Relaxed point defects in SnGeTi2Ru4 (I41/amd)

Each is one defect in a periodic cell, named by the atoms that it adds and removes. Nearby atoms may have rearranged, and its site needn't be the most stable one. Unless it was free, the lattice is the bulk crystal's, which may come from another functional.

One Sn vacancy (Ge24Ru96Sn23Ti48, charge -4), relaxed in r2SCAN:
191
Lattice="-9.2314 -9.2314 -6.1377 9.2314 -9.2314 -6.1377 6.1542 -6.1542 12.2753" pbc="T T T"
Ru 1.564 -16.96 -10.779
Sn 0 -15.406 -9.225
Ti 3.052 -15.418 -9.233
Ru 1.536 -19.938 -7.664
Ru 1.537 -16.99 -7.664
Ru -4.616 -13.784 -7.675
Ru -1.532 -13.79 -7.679
Ru 1.534 -13.79 -7.677
Ru 4.616 -13.784 -7.675
Ti 0.002 -15.393 -6.15
Ge 0.005 -18.465 -6.144
Ti 3.075 -18.467 -6.137
Sn 3.079 -15.386 -6.145
Ti -3.083 -12.31 -6.142
Ge 0 -12.313 -6.143
Ti 3.084 -12.31 -6.141
Ge 6.177 -12.287 -6.142
Sn 3.086 -9.231 -6.138
Ru 4.68 -20.006 -4.599
Ru -1.475 -16.923 -4.601
Ru 1.479 -16.923 -4.597
Ru 4.679 -16.924 -4.601
Ru 7.63 -13.856 -4.601
Ru -1.476 -13.848 -4.606
Ru 1.478 -13.848 -4.604
Ru 4.68 -13.845 -4.606
Ru -4.675 -10.769 -4.607
Ru -1.474 -10.771 -4.605
Ru 1.474 -10.771 -4.605
Ru 4.675 -10.771 -4.606
Ru -7.666 -10.735 -4.643
Ru 7.667 -10.735 -4.642
Ru -4.671 -7.692 -4.604
Ru -1.477 -7.693 -4.603
Ru 1.477 -7.694 -4.602
Ru 4.671 -7.693 -4.602
Ru 7.667 -7.729 -4.641
Ti 9.232 -9.231 -3.177
Sn 3.08 -18.468 -3.065
Ti 6.154 -18.471 -3.06
Ge 0.001 -15.387 -3.071
Ti 3.083 -15.384 -3.074
Ge 6.158 -15.38 -3.073
Ti -6.182 -12.273 -3.099
Sn -3.084 -12.308 -3.073
Ti -0.001 -12.309 -3.067
Sn 3.084 -12.307 -3.072
Ti 6.186 -12.273 -3.099
Sn 9.233 -12.289 -3.088
Ge -6.182 -9.231 -3.094
Ti -3.085 -9.231 -3.076
Ge 0 -9.232 -3.069
Ti 3.086 -9.232 -3.077
Ge 6.184 -9.231 -3.093
Sn -3.081 -6.15 -3.068
Sn 3.081 -6.15 -3.068
Ti 6.181 -6.186 -3.096
Ti -0.002 -6.146 -3.06
Ti 3.113 -21.568 -3.039
Ru 4.65 -23.053 -1.495
Ru 4.617 -20.059 -1.529
Ru -1.538 -16.861 -1.537
Ru 1.541 -16.861 -1.533
Ru 4.616 -16.857 -1.534
Ru 7.694 -16.858 -1.534
Ru -1.538 -13.909 -1.542
Ru 1.539 -13.906 -1.536
Ru 4.62 -13.905 -1.537
Ru 7.697 -13.902 -1.54
Ru -4.618 -10.706 -1.538
Ru -1.539 -10.711 -1.536
Ru 1.539 -10.714 -1.534
Ru 4.618 -10.706 -1.536
Ru 7.7 -10.705 -1.527
Ru -4.618 -7.76 -1.537
Ru -1.538 -7.759 -1.534
Ru 1.537 -7.76 -1.534
Ru 4.62 -7.76 -1.539
Ru 7.696 -7.758 -1.527
Ru -1.54 -4.559 -1.534
Ru 1.54 -4.56 -1.534
Ti 6.152 -21.627 0.007
Ti 3.077 -18.468 0.003
Sn 6.155 -18.469 0.002
Ti -0.005 -15.386 0.01
Ge 3.076 -15.384 0.001
Ti 6.157 -15.381 -0.001
Ge 9.236 -15.381 -0.002
Ti -3.082 -12.314 -0.001
Sn -0.003 -12.312 0.007
Ti 3.077 -12.309 -0.003
Sn 6.158 -12.305 -0.007
Ti 9.238 -12.305 -0.007
Ge -3.081 -9.236 0.001
Ti -0.002 -9.236 0.005
Ge 3.079 -9.233 -0.001
Ti 6.16 -9.231 -0.004
Sn 6.154 -6.154 -0.009
Ti -3.077 -6.15 -0.007
Sn 0 -6.148 0
Ti 3.077 -6.149 -0.008
Ge 3.056 -3.055 -0.004
Ti 0.002 -2.991 0.001
Ru 1.602 -20 1.538
Ru 4.551 -19.991 1.539
Ru 7.758 -19.992 1.54
Ru 1.595 -16.918 1.54
Ru 4.555 -16.918 1.532
Ru 7.754 -16.918 1.531
Ru 10.712 -16.918 1.538
Ru -4.553 -13.85 1.525
Ru -1.606 -13.852 1.526
Ru 1.597 -13.851 1.538
Ru 4.554 -13.842 1.533
Ru 7.756 -13.844 1.535
Ru 10.712 -13.85 1.539
Ru -1.604 -10.775 1.537
Ru 1.598 -10.776 1.538
Ru 4.553 -10.772 1.536
Ru 7.756 -10.771 1.541
Ru 10.712 -10.775 1.544
Ru -1.601 -7.699 1.532
Ru 1.599 -7.7 1.533
Ru 4.551 -7.694 1.532
Ru 1.602 -4.624 1.536
Ru 4.553 -4.615 1.528
Ge 3.073 -18.467 3.067
Ti 6.156 -18.467 3.061
Ge 9.235 -18.466 3.067
Sn -0.02 -15.386 3.088
Ti 3.071 -15.385 3.076
Sn 6.155 -15.384 3.068
Ti 9.237 -15.385 3.076
Sn 12.328 -15.386 3.087
Ge -3.078 -12.339 3.095
Ti -0.038 -12.338 3.099
Ge 3.07 -12.311 3.073
Ti 6.156 -12.307 3.066
Ge 9.24 -12.31 3.073
Sn -0.003 -9.238 3.072
Ti 3.072 -9.233 3.074
Sn 6.154 -9.23 3.069
Ti 9.235 -9.234 3.075
Ti 6.15 -6.152 3.062
Ti 0.001 -6.15 3.06
Ge 3.073 -6.148 3.063
Ru 1.549 -16.988 4.597
Ru 4.617 -16.985 4.603
Ru 7.692 -16.986 4.604
Ru 10.76 -16.988 4.598
Ru -1.574 -13.821 4.643
Ru 1.545 -13.782 4.6
Ru 4.62 -13.783 4.606
Ru 7.689 -13.783 4.606
Ru 10.763 -13.783 4.601
Ru -1.541 -10.828 4.608
Ru 1.536 -10.834 4.607
Ru 4.614 -10.831 4.603
Ru 7.693 -10.831 4.606
Ru 10.771 -10.832 4.609
Ru 1.538 -7.63 4.601
Ru 4.612 -7.631 4.597
Ru 1.536 -4.672 4.597
Ru 4.608 -4.676 4.593
Ti -0.087 -15.386 6.134
Sn 3.069 -15.385 6.136
Ti 6.155 -15.386 6.135
Ti 12.395 -15.386 6.135
Ge -0.023 -12.33 6.142
Ti 3.07 -12.307 6.145
Ge 6.155 -12.304 6.144
Ti 9.239 -12.307 6.146
Ge 12.33 -12.331 6.142
Ti 0.001 -9.236 6.139
Sn 3.075 -9.231 6.145
Ti 6.153 -9.225 6.142
Sn 9.233 -9.231 6.146
Ti 3.08 -6.15 6.143
Ge 6.15 -6.152 6.143
Sn 3.077 -3.077 6.137
Ru 1.475 -10.769 7.674
Ru 4.681 -10.767 7.676
Ru 7.626 -10.766 7.677
Ru 4.678 -7.688 7.663
Ru 7.629 -7.688 7.664
Ti 3.109 -9.205 9.233
Ge 6.154 -9.202 9.23
Ti 9.198 -9.205 9.234
Ti 6.154 -6.155 9.315
Ru 4.652 -7.719 10.779
Ru 7.656 -7.719 10.779

One Ge vacancy (Ge23Ru96Sn24Ti48, charge -4), relaxed in r2SCAN:
191
Lattice="-9.2314 -9.2314 -6.1377 9.2314 -9.2314 -6.1377 6.1542 -6.1542 12.2753" pbc="T T T"
Ru 1.602 -16.921 -10.757
Sn -0.001 -15.398 -9.194
Ti 3.056 -15.413 -9.178
Ru 1.533 -19.928 -7.671
Ru 1.535 -16.996 -7.67
Ru -4.615 -13.785 -7.665
Ru -1.539 -13.77 -7.673
Ru 1.539 -13.771 -7.674
Ru 4.615 -13.787 -7.669
Ti 3.001 -18.463 -6.134
Ti 0.001 -15.461 -6.141
Sn 3.066 -15.397 -6.135
Ti 6.151 -15.386 -6.135
Ti -3.074 -12.31 -6.131
Ge 0 -12.312 -6.139
Ti 3.076 -12.31 -6.133
Ge 6.152 -12.307 -6.134
Ti -6.158 -9.232 -6.137
Sn -3.077 -9.228 -6.137
Sn 9.229 -9.23 -6.137
Ru 4.69 -20.003 -4.602
Ru -1.466 -16.929 -4.605
Ru 1.466 -16.928 -4.605
Ru 4.693 -16.922 -4.6
Ru -1.477 -13.83 -4.608
Ru 1.477 -13.831 -4.608
Ru 4.676 -13.847 -4.606
Ru 7.633 -13.842 -4.6
Ru -7.628 -10.773 -4.619
Ru -4.679 -10.765 -4.601
Ru -1.474 -10.762 -4.602
Ru 1.476 -10.761 -4.604
Ru 4.679 -10.766 -4.603
Ru 7.626 -10.774 -4.62
Ru -4.677 -7.694 -4.603
Ru -1.476 -7.687 -4.604
Ru 1.476 -7.689 -4.603
Ru 4.678 -7.693 -4.6
Ru 7.627 -7.688 -4.619
Sn 3.066 -18.463 -3.082
Ti 6.15 -18.463 -3.068
Ti -3.055 -15.403 -3.093
Ge 0 -15.4 -3.087
Ti 3.056 -15.403 -3.095
Ge 6.151 -15.383 -3.069
Sn -3.08 -12.311 -3.069
Ti 0 -12.313 -3.071
Sn 3.08 -12.311 -3.07
Sn 9.231 -12.297 -3.056
Ge -6.167 -9.231 -3.051
Ti -3.081 -9.231 -3.068
Ge 0.001 -9.229 -3.069
Ti 3.084 -9.231 -3.068
Ge 6.168 -9.232 -3.052
Sn -3.081 -6.155 -3.067
Ti 0 -6.152 -3.063
Sn 3.082 -6.154 -3.065
Ti -6.171 -12.284 -3.045
Ti 6.17 -12.285 -3.043
Ti 9.23 -9.231 -3.015
Ti 6.174 -6.18 -3.039
Ru 4.615 -23.015 -1.543
Ru 4.613 -20.063 -1.539
Ru -1.543 -16.86 -1.519
Ru 1.546 -16.86 -1.519
Ru 4.612 -16.866 -1.537
Ru 7.693 -16.873 -1.533
Ru -1.535 -13.911 -1.538
Ru 1.536 -13.911 -1.537
Ru 4.617 -13.91 -1.532
Ru 7.689 -13.924 -1.538
Ru -4.599 -10.707 -1.53
Ru -1.535 -10.706 -1.536
Ru 1.537 -10.706 -1.535
Ru 4.599 -10.707 -1.53
Ru 7.697 -10.698 -1.533
Ru -4.603 -7.755 -1.528
Ru -1.533 -7.752 -1.535
Ru 1.533 -7.752 -1.534
Ru 4.602 -7.755 -1.527
Ru 7.696 -7.765 -1.531
Ru -1.54 -4.552 -1.535
Ru 1.539 -4.552 -1.533
Ti 6.15 -21.544 0.004
Sn 0.003 -18.463 -0.001
Ti 3.077 -18.467 -0.005
Sn 6.151 -18.468 0.001
Ti 0.001 -15.39 -0.002
Ge 3.078 -15.386 -0.005
Ti 6.155 -15.385 -0.002
Ge 9.23 -15.382 -0.003
Ti -3.08 -12.308 -0.008
Sn 0 -12.312 -0.005
Ti 3.081 -12.308 -0.008
Sn 6.165 -12.297 -0.002
Sn 12.296 -12.297 -0.004
Ti 9.23 -12.232 -0.005
Ge -3.082 -9.232 0.003
Ti 0.001 -9.231 0.003
Ge 3.083 -9.231 0.003
Ti 6.23 -9.231 0.005
Ti 3.08 -6.155 0.003
Sn 6.166 -6.165 0.004
Sn 0 -6.149 0.004
Ti -0.001 -3.072 0.008
Ge 3.077 -3.076 0.006
Ru 1.604 -20 1.543
Ru 4.555 -20.006 1.539
Ru 7.753 -20.008 1.537
Ru 1.603 -16.925 1.542
Ru 4.554 -16.924 1.535
Ru 7.753 -16.931 1.535
Ru 10.708 -16.933 1.535
Ru 7.756 -13.861 1.527
Ru 10.705 -13.861 1.526
Ru -4.555 -13.847 1.527
Ru -1.601 -13.848 1.532
Ru 1.602 -13.848 1.535
Ru 4.554 -13.845 1.53
Ru -1.593 -10.773 1.534
Ru 1.593 -10.773 1.535
Ru 4.541 -10.772 1.536
Ru 7.763 -10.766 1.533
Ru 10.698 -10.766 1.531
Ru -1.595 -7.693 1.535
Ru 1.595 -7.694 1.535
Ru 4.537 -7.691 1.538
Ru 1.596 -4.611 1.539
Ru 4.555 -4.616 1.532
Ti 6.181 -12.287 3.041
Ti 12.283 -12.289 3.039
Ti 9.233 -9.231 3.014
Ti 0.005 -18.465 3.068
Ge 3.081 -18.468 3.072
Ti 6.155 -18.465 3.069
Ge 9.228 -18.469 3.071
Sn 0 -15.387 3.068
Ti 3.08 -15.383 3.071
Sn 6.156 -15.38 3.066
Ti 9.23 -15.38 3.067
Sn 12.306 -15.382 3.065
Ge -3.082 -12.307 3.063
Ti 0 -12.31 3.063
Ge 3.084 -12.306 3.065
Ge 9.232 -12.294 3.051
Sn -0.001 -9.234 3.07
Ti 3.079 -9.231 3.069
Sn 6.165 -9.23 3.057
Ti 0 -6.152 3.07
Ge 3.079 -6.152 3.069
Ru 1.54 -16.985 4.604
Ru 4.615 -16.975 4.602
Ru 7.694 -16.977 4.603
Ru 10.769 -16.987 4.601
Ru -1.54 -13.786 4.595
Ru 1.539 -13.784 4.601
Ru 4.617 -13.781 4.603
Ru 7.694 -13.782 4.602
Ru 10.769 -13.783 4.6
Ru -1.539 -10.836 4.603
Ru 1.538 -10.837 4.605
Ru 4.618 -10.83 4.602
Ru 7.69 -10.833 4.62
Ru 10.774 -10.835 4.619
Ru 1.536 -7.641 4.604
Ru 4.619 -7.635 4.6
Ru 1.541 -4.694 4.6
Ru 4.613 -4.678 4.605
Ti 6.156 -15.382 6.132
Sn 9.234 -15.382 6.137
Ti 12.31 -15.383 6.135
Ge -0.003 -12.313 6.142
Ti 3.078 -12.308 6.141
Ge 6.158 -12.304 6.135
Ti 9.236 -12.305 6.14
Ge 12.308 -12.308 6.138
Ti -0.002 -9.236 6.138
Sn 3.078 -9.234 6.137
Ti 6.158 -9.231 6.129
Ti 3.075 -6.153 6.135
Ge 6.153 -6.155 6.131
Ru 1.474 -10.774 7.672
Ru 4.677 -10.771 7.674
Ru 7.631 -10.767 7.681
Ru 4.676 -7.694 7.671
Ru 7.631 -7.694 7.676
Ti 3.074 -9.233 9.204
Ge 6.154 -9.23 9.206
Ti 6.149 -6.151 9.206
Ru 4.615 -7.755 10.732
Ru 7.69 -7.754 10.736

Ru in place of one Sn atom (Ge24Ru97Sn23Ti48, charge -5, atomic moments summing to 1 μB), relaxed in r2SCAN:
192
Lattice="-9.2314 -9.2314 -6.1377 9.2314 -9.2314 -6.1377 6.1542 -6.1542 12.2753" pbc="T T T"
Ru 1.778 -16.932 -10.749
Sn 0 -15.462 -9.259
Ti 3.098 -15.396 -9.203
Ru 1.553 -19.935 -7.681
Ru 1.553 -16.997 -7.682
Ru -4.62 -13.782 -7.661
Ru -1.526 -13.803 -7.684
Ru 1.528 -13.803 -7.683
Ru 4.618 -13.783 -7.661
Ti 0.003 -15.412 -6.171
Ti 3.073 -18.467 -6.14
Sn 3.073 -15.398 -6.144
Ti 6.16 -15.374 -6.127
Ge -6.128 -12.313 -6.137
Ti -3.065 -12.314 -6.137
Ge 0 -12.323 -6.145
Ti 3.065 -12.313 -6.138
Ge 6.125 -12.313 -6.137
Ti 0 -9.233 -6.138
Ru 9.231 -9.231 -5.949
Ru 4.684 -20.006 -4.595
Ru -1.473 -16.93 -4.606
Ru 1.475 -16.933 -4.601
Ru 4.68 -16.927 -4.592
Ru -1.471 -13.86 -4.605
Ru 1.473 -13.861 -4.604
Ru 4.657 -13.858 -4.596
Ru 7.617 -13.837 -4.583
Ru -7.452 -10.76 -4.61
Ru -4.594 -10.782 -4.6
Ru -1.462 -10.776 -4.603
Ru 1.462 -10.775 -4.603
Ru 4.592 -10.783 -4.601
Ru 7.449 -10.76 -4.61
Ru -4.591 -7.678 -4.596
Ru -1.465 -7.688 -4.597
Ru 1.464 -7.688 -4.599
Ru 4.591 -7.679 -4.598
Ru 7.452 -7.703 -4.614
Ti 9.231 -9.233 -3.369
Ti 3.089 -21.549 -3.058
Sn 3.082 -18.472 -3.063
Ge 0.001 -15.393 -3.072
Ti 3.077 -15.396 -3.071
Ge 6.154 -15.381 -3.065
Ti -6.134 -12.298 -3.064
Sn -3.058 -12.319 -3.057
Ti -0.001 -12.313 -3.064
Sn 3.056 -12.32 -3.058
Ti 6.132 -12.299 -3.068
Sn 9.23 -12.235 -3.118
Ge -6.096 -9.232 -3.055
Ti -3.062 -9.23 -3.076
Ge -0.001 -9.229 -3.064
Ti 3.06 -9.228 -3.079
Ge 6.095 -9.23 -3.057
Ti 6.134 -6.165 -3.067
Ti 6.154 -18.476 -3.047
Sn -3.055 -6.139 -3.049
Ti -0.002 -6.136 -3.045
Sn 3.054 -6.139 -3.05
Ru 4.596 -23.015 -1.52
Ru 4.611 -20.071 -1.521
Ru -1.54 -16.861 -1.532
Ru 1.538 -16.867 -1.532
Ru 4.618 -16.868 -1.525
Ru 7.69 -16.862 -1.526
Ru -1.533 -13.918 -1.528
Ru 1.532 -13.917 -1.527
Ru 4.603 -13.918 -1.522
Ru 7.696 -13.898 -1.542
Ru -4.591 -10.711 -1.519
Ru -1.529 -10.71 -1.524
Ru 1.529 -10.711 -1.523
Ru 4.588 -10.708 -1.52
Ru 7.679 -10.702 -1.545
Ru -4.592 -7.756 -1.518
Ru -1.526 -7.751 -1.516
Ru 1.524 -7.75 -1.517
Ru 4.591 -7.754 -1.52
Ru 7.68 -7.765 -1.546
Ru -1.541 -4.538 -1.516
Ru 1.538 -4.54 -1.516
Ti 3.081 -18.477 0.006
Sn 6.155 -18.501 0.009
Ti 9.228 -18.471 0.007
Ti -0.006 -15.39 0.017
Ge 3.075 -15.393 0.005
Ti 6.159 -15.386 -0.002
Ge 9.231 -15.376 -0.006
Sn -6.153 -12.305 0.001
Ti -3.074 -12.318 0.013
Sn -0.003 -12.314 0.014
Ti 3.072 -12.31 0.003
Sn 6.155 -12.302 -0.009
Ti 9.233 -12.289 -0.032
Ge -3.071 -9.231 0.014
Ti -0.002 -9.227 0.015
Ge 3.069 -9.227 0.01
Ti 6.16 -9.231 -0.009
Ge 9.234 -9.235 -0.05
Sn 6.159 -6.163 -0.009
Sn -0.002 -6.113 0.017
Ti 3.067 -6.139 0.01
Ti 6.153 -21.75 0.072
Ti 0 -2.864 0.073
Ru 1.584 -19.994 1.54
Ru 4.54 -20.011 1.548
Ru 7.769 -20.012 1.549
Ru 1.602 -16.921 1.537
Ru 4.56 -16.929 1.529
Ru 7.749 -16.926 1.528
Ru 10.704 -16.916 1.534
Ru -1.602 -13.851 1.546
Ru 1.604 -13.851 1.538
Ru -4.551 -13.847 1.542
Ru 4.556 -13.844 1.533
Ru 7.752 -13.841 1.529
Ru 10.702 -13.843 1.53
Ru -1.6 -10.771 1.544
Ru 1.599 -10.768 1.542
Ru 4.552 -10.771 1.538
Ru 7.754 -10.766 1.532
Ru 10.705 -10.767 1.533
Ru -1.597 -7.69 1.542
Ru 1.594 -7.69 1.542
Ru 4.549 -7.691 1.54
Ru 4.573 -4.626 1.54
Ru 1.611 -4.605 1.555
Ge 3.083 -18.475 3.066
Ti 6.157 -18.488 3.057
Ge 9.227 -18.473 3.066
Sn 0.001 -15.386 3.081
Ti 3.082 -15.389 3.074
Sn 6.155 -15.388 3.064
Ti 9.226 -15.384 3.069
Sn 12.306 -15.381 3.075
Ge -3.077 -12.319 3.102
Ti -0.013 -12.319 3.089
Ge 3.081 -12.305 3.072
Ti 6.156 -12.304 3.062
Ge 9.228 -12.304 3.062
Sn -0.005 -9.234 3.082
Ti 3.075 -9.225 3.077
Sn 6.153 -9.228 3.067
Ti 9.231 -9.234 3.068
Ti 6.157 -6.157 3.066
Ti -0.002 -6.134 3.065
Ge 3.074 -6.144 3.072
Ru 1.57 -16.993 4.587
Ru 4.624 -16.993 4.599
Ru 7.685 -16.993 4.599
Ru 10.738 -16.992 4.585
Ru -1.519 -13.786 4.619
Ru 1.569 -13.776 4.588
Ru 4.627 -13.78 4.601
Ru 7.682 -13.778 4.601
Ru 10.739 -13.775 4.585
Ru -1.535 -10.84 4.619
Ru 1.549 -10.825 4.607
Ru 4.619 -10.824 4.604
Ru 7.687 -10.825 4.603
Ru 10.759 -10.826 4.604
Ru 1.538 -7.626 4.606
Ru 4.617 -7.627 4.605
Ru 1.534 -4.665 4.596
Ru 4.626 -4.685 4.615
Ti -0.031 -15.384 6.118
Sn 3.091 -15.386 6.13
Sn 9.217 -15.385 6.128
Ti 12.339 -15.386 6.114
Ge 0.031 -12.3 6.141
Ge 6.154 -12.302 6.145
Ti 9.223 -12.306 6.148
Ge 12.279 -12.3 6.136
Sn 3.081 -9.22 6.146
Ti 6.152 -9.219 6.147
Sn 9.225 -9.226 6.146
Ti 3.077 -6.145 6.147
Ti 3.086 -12.307 6.151
Ge 6.154 -6.153 6.164
Ru 1.493 -10.76 7.678
Ru 4.685 -10.759 7.677
Ru 7.621 -10.76 7.678
Ru 4.679 -7.684 7.679
Ru 7.627 -7.686 7.681
Ti 3.092 -9.215 9.224
Ge 6.153 -9.215 9.238
Ti 9.215 -9.217 9.225
Ti 6.151 -6.15 9.357
Ru 4.6 -7.748 10.756
Ru 7.706 -7.749 10.758
